Relaxed structures from a DFT study of the reaction WF6 → WF5* + F* (dissociative adsorption) on bare W(110)

They can include metastable forms and reference structures, such as a clean host or a free molecule. Learned potentials proposed many of the starting structures, and made any amorphous part.

A slab (F6W65), relaxed in r2SCAN+rVV10 with the first 32 atoms held:
71
Lattice="10.9511 0 0 -3.6504 10.3248 0 0 0 25" pbc="T T F"
W 0.913 1.291 6
W 3.65 1.291 6
W 6.388 1.291 6
W 9.126 1.291 6
W 0 3.872 6
W 2.738 3.872 6
W 5.475 3.872 6
W 8.213 3.872 6
W -0.913 6.453 6
W 1.825 6.453 6
W 4.563 6.453 6
W 7.301 6.453 6
W -1.825 9.034 6
W 0.913 9.034 6
W 3.65 9.034 6
W 6.388 9.034 6
W 0 0 8.235
W 2.738 0 8.235
W 5.476 0 8.235
W 8.213 0 8.235
W -0.913 2.581 8.235
W 1.825 2.581 8.235
W 4.563 2.581 8.235
W 7.301 2.581 8.235
W -1.825 5.162 8.235
W 0.913 5.162 8.235
W 3.65 5.162 8.235
W 6.388 5.162 8.235
W -2.738 7.744 8.235
W 0 7.744 8.235
W 2.738 7.744 8.235
W 5.475 7.744 8.235
W -1.842 8.998 10.449
W 0.917 1.278 10.466
W 3.665 1.308 10.487
W 6.378 1.297 10.489
W 9.129 1.285 10.469
W 0.021 3.86 10.47
W 2.748 3.861 10.483
W 5.484 3.884 10.465
W 8.22 3.871 10.478
W -0.911 6.449 10.492
W 1.818 6.461 10.47
W 4.559 6.46 10.474
W 7.294 6.453 10.485
W 0.909 9.035 10.479
W 3.635 9.046 10.485
W 6.384 9.03 10.477
W 2.738 0.015 12.604
W 8.225 0.004 12.63
W -0.891 2.565 12.62
W 7.314 2.588 12.616
W 9.127 5.095 12.619
W 0.918 5.159 12.619
W 3.652 5.191 12.609
W 6.389 5.173 12.621
W 5.491 7.745 12.639
W 2.708 7.755 12.629
W 7.3 10.321 12.637
W 4.603 2.628 12.712
W 0.005 7.7 12.686
W 8.188 7.765 12.668
W 1.794 2.601 12.756
W 1.859 10.308 12.767
F -1.437 7.516 14.269
F 5.329 0.26 14.781
F 4.446 2.434 14.795
F 2.102 2.553 14.776
W 3.257 0.768 14.926
F 1.618 0.505 15.785
F -0.098 9.48 15.807

A slab (F6W65), relaxed in r2SCAN+rVV10 with the first 32 atoms held:
71
Lattice="10.9511 0 0 -3.6504 10.3248 0 0 0 25" pbc="T T F"
W 0.913 1.291 6
W 3.65 1.291 6
W 6.388 1.291 6
W 9.126 1.291 6
W 0 3.872 6
W 2.738 3.872 6
W 5.475 3.872 6
W 8.213 3.872 6
W -0.913 6.453 6
W 1.825 6.453 6
W 4.563 6.453 6
W 7.301 6.453 6
W -1.825 9.034 6
W 0.913 9.034 6
W 3.65 9.034 6
W 6.388 9.034 6
W 0 0 8.235
W 2.738 0 8.235
W 5.476 0 8.235
W 8.213 0 8.235
W -0.913 2.581 8.235
W 1.825 2.581 8.235
W 4.563 2.581 8.235
W 7.301 2.581 8.235
W -1.825 5.162 8.235
W 0.913 5.162 8.235
W 3.65 5.162 8.235
W 6.388 5.162 8.235
W -2.738 7.744 8.235
W 0 7.744 8.235
W 2.738 7.744 8.235
W 5.475 7.744 8.235
W 0.924 1.281 10.483
W 3.633 1.303 10.498
W 6.376 1.299 10.483
W 9.124 1.292 10.471
W 0.014 3.862 10.479
W 2.75 3.864 10.483
W 5.478 3.876 10.468
W 8.216 3.873 10.473
W -0.912 6.45 10.474
W 1.824 6.455 10.471
W 4.561 6.456 10.48
W 7.3 6.454 10.479
W -1.829 9.031 10.468
W 0.901 9.043 10.483
W 3.647 9.036 10.474
W 6.385 9.035 10.48
W 8.21 -0.001 12.637
W 7.315 2.592 12.613
W 10.017 2.572 12.608
W -1.825 5.162 12.635
W 0.914 5.186 12.609
W 3.652 5.183 12.621
W 6.399 5.162 12.628
W -2.734 7.734 12.628
W -0.006 7.727 12.613
W 2.737 7.747 12.637
W 5.47 7.748 12.64
W 1.86 10.3 12.603
W 7.281 10.316 12.621
W 2.703 0 12.74
W 4.552 2.615 12.74
W 1.874 2.547 12.771
F 1.213 3.017 14.715
F 4.749 2.103 14.762
F -0.4 10.314 14.763
W 2.802 1.895 15.375
F 3.078 3.539 16.144
F 1.345 1.091 16.151
F 3.82 1.177 16.773

A slab (F6W65), relaxed in r2SCAN+rVV10 with the first 32 atoms held:
71
Lattice="10.9511 0 0 -3.6504 10.3248 0 0 0 25" pbc="T T F"
W 0.913 1.291 6
W 3.65 1.291 6
W 6.388 1.291 6
W 9.126 1.291 6
W 0 3.872 6
W 2.738 3.872 6
W 5.476 3.872 6
W 8.213 3.872 6
W -0.913 6.453 6
W 1.825 6.453 6
W 4.563 6.453 6
W 7.301 6.453 6
W -1.825 9.034 6
W 0.913 9.034 6
W 3.65 9.034 6
W 6.388 9.034 6
W 0 0 8.235
W 2.738 0 8.235
W 5.476 0 8.235
W 8.213 0 8.235
W -0.913 2.581 8.235
W 1.825 2.581 8.235
W 4.563 2.581 8.235
W 7.301 2.581 8.235
W -1.825 5.162 8.235
W 0.913 5.162 8.235
W 3.65 5.162 8.235
W 6.388 5.162 8.235
W -2.738 7.744 8.235
W 0 7.744 8.235
W 2.738 7.744 8.235
W 5.476 7.744 8.235
W 0.919 1.284 10.484
W 3.64 1.298 10.497
W 6.38 1.297 10.476
W 9.124 1.291 10.468
W 0.01 3.865 10.476
W 2.746 3.867 10.485
W 5.48 3.875 10.473
W 8.216 3.872 10.474
W -0.912 6.451 10.474
W 1.824 6.455 10.468
W 4.562 6.455 10.479
W 7.301 6.453 10.481
W -1.826 9.029 10.473
W 0.904 9.04 10.476
W 3.65 9.035 10.474
W 6.386 9.035 10.48
W 8.21 0 12.64
W 7.311 2.585 12.625
W 10.022 2.573 12.625
W -1.821 5.16 12.638
W 0.914 5.181 12.625
W 3.66 5.187 12.619
W 6.397 5.171 12.636
W -0.001 7.733 12.625
W 2.737 7.746 12.64
W 5.473 7.745 12.644
W 8.207 7.733 12.636
W 1.846 10.309 12.607
W 7.28 10.307 12.618
W 1.789 2.607 12.697
W 4.582 2.586 12.702
W -0.91 10.305 12.701
F 2.904 0.232 14.89
F 4.408 2.343 14.887
F 1.895 2.528 14.882
W 3.089 1.691 16.174
F 4.387 0.748 17.081
F 3.224 3.262 17.127
F 1.684 1.045 17.181

A slab (F6W65, net moment 1.1 μB), relaxed in r2SCAN+rVV10 with the first 32 atoms held:
71
Lattice="10.9511 0 0 -3.6504 10.3248 0 0 0 25" pbc="T T F"
W 0.913 1.291 6
W 3.65 1.291 6
W 6.388 1.291 6
W 9.126 1.291 6
W 0 3.872 6
W 2.738 3.872 6
W 5.476 3.872 6
W 8.213 3.872 6
W -0.913 6.453 6
W 1.825 6.453 6
W 4.563 6.453 6
W 7.301 6.453 6
W -1.825 9.034 6
W 0.913 9.034 6
W 3.65 9.034 6
W 6.388 9.034 6
W 0 0 8.235
W 2.738 0 8.235
W 5.476 0 8.235
W 8.213 0 8.235
W -0.913 2.581 8.235
W 1.825 2.581 8.235
W 4.563 2.581 8.235
W 7.301 2.581 8.235
W -1.825 5.162 8.235
W 0.913 5.162 8.235
W 3.65 5.162 8.235
W 6.388 5.162 8.235
W -2.738 7.744 8.235
W 0 7.744 8.235
W 2.738 7.744 8.235
W 5.476 7.744 8.235
W 0.921 1.284 10.484
W 3.64 1.298 10.497
W 6.378 1.299 10.477
W 9.124 1.291 10.467
W 0.011 3.864 10.476
W 2.748 3.865 10.486
W 5.48 3.876 10.47
W 8.216 3.872 10.473
W -0.912 6.45 10.473
W 1.825 6.454 10.468
W 4.562 6.455 10.478
W 7.302 6.453 10.48
W -1.827 9.028 10.471
W 0.901 9.041 10.477
W 3.649 9.035 10.474
W 6.386 9.034 10.479
W 8.21 0 12.639
W 7.311 2.587 12.623
W 10.024 2.571 12.624
W -1.82 5.159 12.637
W 0.916 5.18 12.625
W 3.663 5.189 12.617
W 6.398 5.173 12.633
W -0.002 7.733 12.625
W 2.737 7.747 12.64
W 5.472 7.745 12.644
W 8.207 7.731 12.634
W 1.845 10.31 12.607
W 7.279 10.305 12.615
W 1.791 2.604 12.7
W 4.582 2.586 12.713
W -0.91 10.304 12.709
F 2.865 0.218 14.866
F 4.446 2.38 14.86
F 1.887 2.52 14.868
W 3.106 1.691 16.179
F 4.392 0.606 16.915
F 3.123 3.326 17.019
F 1.828 1.077 17.382

A slab (F6W65), relaxed in r2SCAN+rVV10 with the first 32 atoms held:
71
Lattice="10.9511 0 0 -3.6504 10.3248 0 0 0 25" pbc="T T F"
W 0.913 1.291 6
W 3.65 1.291 6
W 6.388 1.291 6
W 9.126 1.291 6
W 0 3.872 6
W 2.738 3.872 6
W 5.475 3.872 6
W 8.213 3.872 6
W -0.913 6.453 6
W 1.825 6.453 6
W 4.563 6.453 6
W 7.301 6.453 6
W -1.825 9.034 6
W 0.913 9.034 6
W 3.65 9.034 6
W 6.388 9.034 6
W 0 0 8.235
W 2.738 0 8.235
W 5.476 0 8.235
W 8.213 0 8.235
W -0.913 2.581 8.235
W 1.825 2.581 8.235
W 4.563 2.581 8.235
W 7.301 2.581 8.235
W -1.825 5.162 8.235
W 0.913 5.162 8.235
W 3.65 5.162 8.235
W 6.388 5.162 8.235
W -2.738 7.744 8.235
W 0 7.744 8.235
W 2.738 7.744 8.235
W 5.475 7.744 8.235
W 0.924 1.276 10.487
W 3.647 1.287 10.473
W 6.376 1.305 10.475
W 9.126 1.294 10.472
W 0.023 3.858 10.486
W 2.749 3.866 10.49
W 5.492 3.907 10.465
W 8.224 3.875 10.471
W -0.903 6.436 10.47
W 1.829 6.447 10.473
W 4.556 6.463 10.488
W 7.305 6.451 10.488
W -1.844 9.008 10.452
W 0.894 9.044 10.482
W 6.37 9.038 10.475
W 3.625 9.051 10.473
W 8.19 0.013 12.626
W -0.899 2.583 12.632
W 4.613 2.633 12.646
W 7.349 2.593 12.615
W 0.94 5.146 12.633
W 9.119 5.156 12.639
W 0.008 7.683 12.616
W 8.205 7.723 12.595
W 2.721 7.779 12.623
W 5.463 7.819 12.624
W 7.251 10.319 12.623
W 5.437 0.032 12.749
W 3.631 5.24 12.665
W 6.431 5.152 12.654
W -0.981 10.234 12.676
W 1.859 2.545 12.751
F 5.075 5.471 14.239
W 3.652 1.286 14.716
F 4.788 2.896 14.827
F 5.275 0.147 14.912
F 2.037 2.438 14.913
F -1.138 10.003 14.872
F 3.659 1.293 16.629

A slab (F6W65), relaxed in r2SCAN+rVV10 with the first 32 atoms held:
71
Lattice="10.9511 0 0 -3.6504 10.3248 0 0 0 25" pbc="T T F"
W 0.913 1.291 6
W 3.65 1.291 6
W 6.388 1.291 6
W 9.126 1.291 6
W 0 3.872 6
W 2.738 3.872 6
W 5.475 3.872 6
W 8.213 3.872 6
W -0.913 6.453 6
W 1.825 6.453 6
W 4.563 6.453 6
W 7.301 6.453 6
W -1.825 9.034 6
W 0.913 9.034 6
W 3.65 9.034 6
W 6.388 9.034 6
W 0 0 8.235
W 2.738 0 8.235
W 5.476 0 8.235
W 8.213 0 8.235
W -0.913 2.581 8.235
W 1.825 2.581 8.235
W 4.563 2.581 8.235
W 7.301 2.581 8.235
W -1.825 5.162 8.235
W 0.913 5.162 8.235
W 3.65 5.162 8.235
W 6.388 5.162 8.235
W -2.738 7.744 8.235
W 0 7.744 8.235
W 2.738 7.744 8.235
W 5.475 7.744 8.235
W 0.891 1.262 10.445
W 3.628 1.294 10.478
W 6.368 1.306 10.493
W 9.098 1.297 10.471
W 0.015 3.856 10.473
W 2.736 3.875 10.47
W 5.466 3.883 10.511
W 8.201 3.875 10.491
W -0.887 6.437 10.485
W 1.848 6.443 10.484
W 4.592 6.476 10.453
W 7.316 6.46 10.467
W -1.817 9.022 10.472
W 0.913 9.03 10.475
W 3.644 9.049 10.471
W 6.385 9.037 10.482
W 5.465 0.001 12.631
W 8.184 0.03 12.642
W 9.982 2.581 12.61
W -1.759 5.178 12.604
W -2.723 7.74 12.629
W 0.016 7.739 12.634
W 2.745 7.802 12.618
W 5.502 7.755 12.6
W -0.909 10.262 12.613
W 7.273 10.305 12.596
W 1.746 2.489 12.665
W 4.452 2.563 12.723
W 7.314 2.58 12.698
W 6.427 5.206 12.68
W 3.711 5.256 12.674
W 0.967 5.129 12.755
F 6.775 3.896 14.283
W 2.746 3.856 14.709
F 1.589 2.259 14.858
F 4.362 2.689 14.874
F 1.142 5.019 14.919
F 3.918 5.445 14.857
F 2.771 3.842 16.621

A slab (F6W65), relaxed in r2SCAN+rVV10 with the first 32 atoms held:
71
Lattice="10.9511 0 0 -3.6504 10.3248 0 0 0 25" pbc="T T F"
W 0.913 1.291 6
W 3.65 1.291 6
W 6.388 1.291 6
W 9.126 1.291 6
W 0 3.872 6
W 2.738 3.872 6
W 5.475 3.872 6
W 8.213 3.872 6
W -0.913 6.453 6
W 1.825 6.453 6
W 4.563 6.453 6
W 7.301 6.453 6
W -1.825 9.034 6
W 0.913 9.034 6
W 3.65 9.034 6
W 6.388 9.034 6
W 0 0 8.235
W 2.738 0 8.235
W 5.476 0 8.235
W 8.213 0 8.235
W -0.913 2.581 8.235
W 1.825 2.581 8.235
W 4.563 2.581 8.235
W 7.301 2.581 8.235
W -1.825 5.162 8.235
W 0.913 5.162 8.235
W 3.65 5.162 8.235
W 6.388 5.162 8.235
W -2.738 7.744 8.235
W 0 7.744 8.235
W 2.738 7.744 8.235
W 5.475 7.744 8.235
W 0.891 1.263 10.451
W 3.63 1.296 10.485
W 6.364 1.308 10.485
W 9.106 1.297 10.467
W 0.012 3.858 10.478
W 2.735 3.87 10.474
W 5.457 3.887 10.493
W 8.187 3.89 10.488
W -0.886 6.435 10.479
W 1.849 6.442 10.482
W 4.607 6.463 10.465
W 7.324 6.459 10.455
W -1.813 9.025 10.468
W 0.914 9.032 10.476
W 3.644 9.046 10.469
W 6.387 9.038 10.479
W 5.465 0.01 12.635
W 8.197 0.006 12.636
W 7.281 2.558 12.617
W 9.98 2.567 12.611
W -1.8 5.165 12.611
W -2.712 7.741 12.61
W 0.02 7.73 12.627
W 2.739 7.803 12.616
W 5.502 7.772 12.591
W -0.903 10.268 12.619
W 7.281 10.303 12.596
W 1.752 2.488 12.669
W 4.506 2.592 12.741
W 0.957 5.131 12.745
W 3.709 5.253 12.667
W 6.451 5.184 12.851
W 2.738 3.869 14.71
F 6.436 5.066 14.725
F 3.796 5.529 14.837
F 1.586 2.269 14.862
F 4.364 2.737 14.905
F 1.114 5.015 14.898
F 2.742 3.867 16.621

A slab (F6W65), relaxed in r2SCAN+rVV10 with the first 32 atoms held:
71
Lattice="10.9511 0 0 -3.6504 10.3248 0 0 0 25" pbc="T T F"
W 0.913 1.291 6
W 3.65 1.291 6
W 6.388 1.291 6
W 9.126 1.291 6
W 0 3.872 6
W 2.738 3.872 6
W 5.476 3.872 6
W 8.213 3.872 6
W -0.913 6.453 6
W 1.825 6.453 6
W 4.563 6.453 6
W 7.301 6.453 6
W -1.825 9.034 6
W 0.913 9.034 6
W 3.65 9.034 6
W 6.388 9.034 6
W 0 0 8.235
W 2.738 0 8.235
W 5.476 0 8.235
W 8.213 0 8.235
W -0.913 2.581 8.235
W 1.825 2.581 8.235
W 4.563 2.581 8.235
W 7.301 2.581 8.235
W -1.825 5.162 8.235
W 0.913 5.162 8.235
W 3.65 5.162 8.235
W 6.388 5.162 8.235
W -2.738 7.744 8.235
W 0 7.744 8.235
W 2.738 7.744 8.235
W 5.476 7.744 8.235
W 0.022 3.9 10.445
W 0.898 1.307 10.472
W 3.663 1.287 10.49
W 6.398 1.279 10.511
W 9.128 1.287 10.469
W 2.765 3.865 10.471
W 5.495 3.856 10.492
W 8.236 3.869 10.477
W 4.569 6.438 10.471
W -0.92 6.466 10.472
W 1.828 6.451 10.481
W 7.3 6.456 10.474
W 0.898 9.027 10.466
W 3.622 9.011 10.453
W 6.365 9.045 10.484
W -1.851 9.05 10.485
W 1.882 2.581 12.609
W 3.679 5.132 12.642
W -1.828 5.226 12.612
W 0.94 5.182 12.596
W 6.399 5.161 12.63
W -0.015 7.748 12.629
W 2.711 7.732 12.6
W 5.468 7.685 12.618
W 8.197 7.747 12.634
W -0.978 10.309 12.603
W 4.55 2.582 12.698
W 7.411 2.599 12.723
W -0.834 2.673 12.665
W 4.504 10.232 12.674
W 1.787 10.281 12.68
W 10.896 0.032 12.755
F 5.089 1.267 14.283
W 9.118 1.307 14.71
F 10.721 0.144 14.92
F 7.501 2.471 14.873
F -0.676 2.903 14.859
F 4.292 10.045 14.857
F 9.095 1.32 16.621
